Relaxed surfaces of GaVO4 (Cmcm)

Miller indices refer to the conventional cell with roughly a = 5.6 Å, b = 8.2 Å, c = 6.0 Å. A slab's termination, or an adsorbate's site, needn't be the most stable one. Unless it was free, the lattice is the bulk crystal's, which may come from another functional.

A (010) slab with NH3 added as an adsorbate (4 Ga, 3 H, 1 N, 16 O and 4 V atoms), relaxed in r2SCAN with the first 15 atoms held:
28
Lattice="5.5764 0 0 0 6.0174 0 0 0 22.753" pbc="T T F"
O 1.451 4.383 6.111
O 4.125 4.383 6.111
Ga 0 4.385 7.138
V 2.788 4.383 7.175
O 0 2.8 8.109
O 0 5.971 8.107
O 2.788 3.057 8.227
O 2.788 5.71 8.227
V 0 1.376 8.979
O 1.447 1.375 9.972
O 4.13 1.375 9.972
Ga 2.788 2.879 10.127
Ga 2.788 5.888 10.126
O 1.447 4.384 10.281
O 4.13 4.384 10.281
V 0 4.248 11.259
O 2.788 0.238 12.036
O 2.786 2.807 11.997
O 5.575 2.76 12.032
O 0 5.536 12.312
Ga 0.002 1.199 13.055
V 2.789 1.548 13.161
O 1.41 1.255 14.15
O 4.17 1.253 14.148
H 1.984 4.141 14.321
H 3.602 4.14 14.301
N 2.795 3.564 14.513
H 2.807 3.362 15.506

A (010) slab with NH3 added as an adsorbate (4 Ga, 3 H, 1 N, 16 O and 4 V atoms), relaxed in r2SCAN with the first 15 atoms held:
28
Lattice="5.5764 0 0 0 6.0174 0 0 0 22.753" pbc="T T F"
O 1.451 4.383 6.111
O 4.125 4.383 6.111
Ga 0 4.385 7.138
V 2.788 4.383 7.175
O 0 2.8 8.109
O 0 5.971 8.107
O 2.788 3.057 8.227
O 2.788 5.71 8.227
V 0 1.376 8.979
O 1.447 1.375 9.972
O 4.13 1.375 9.972
Ga 2.788 2.879 10.127
Ga 2.788 5.888 10.126
O 1.447 4.384 10.281
O 4.13 4.384 10.281
V 0 4.337 11.285
O 2.79 0.007 12.073
O 2.787 2.669 12.096
O 0 2.842 12.09
O 0.001 5.54 12.36
V 2.79 1.329 13.095
Ga 0.002 2.293 13.807
H 0.011 4.799 13.975
O 1.461 1.353 14.236
O 4.117 1.358 14.238
N 0.007 4.083 14.735
H 0.824 4.252 15.309
H 4.762 4.258 15.303

A (010) slab (4 Ga, 16 O and 4 V atoms), relaxed in r2SCAN with the first 15 atoms held:
24
Lattice="5.5764 0 0 0 6.0174 0 0 0 22.753" pbc="T T F"
O 1.451 4.383 6.111
O 4.125 4.383 6.111
Ga 0 4.385 7.138
V 2.788 4.383 7.175
O 0 2.8 8.109
O 0 5.971 8.107
O 2.788 3.057 8.227
O 2.788 5.71 8.227
V 0 1.376 8.979
O 1.447 1.375 9.972
O 4.13 1.375 9.972
Ga 2.788 2.879 10.127
Ga 2.788 5.888 10.126
O 1.447 4.384 10.281
O 4.13 4.384 10.281
V 0 4.39 11.275
O 2.793 0.045 12.027
O 2.792 2.696 12.028
O 0.003 5.823 12.13
O 0.003 2.977 12.163
Ga 0.007 1.383 13.118
V 2.795 1.37 13.081
O 1.458 1.368 14.145
O 4.132 1.368 14.144
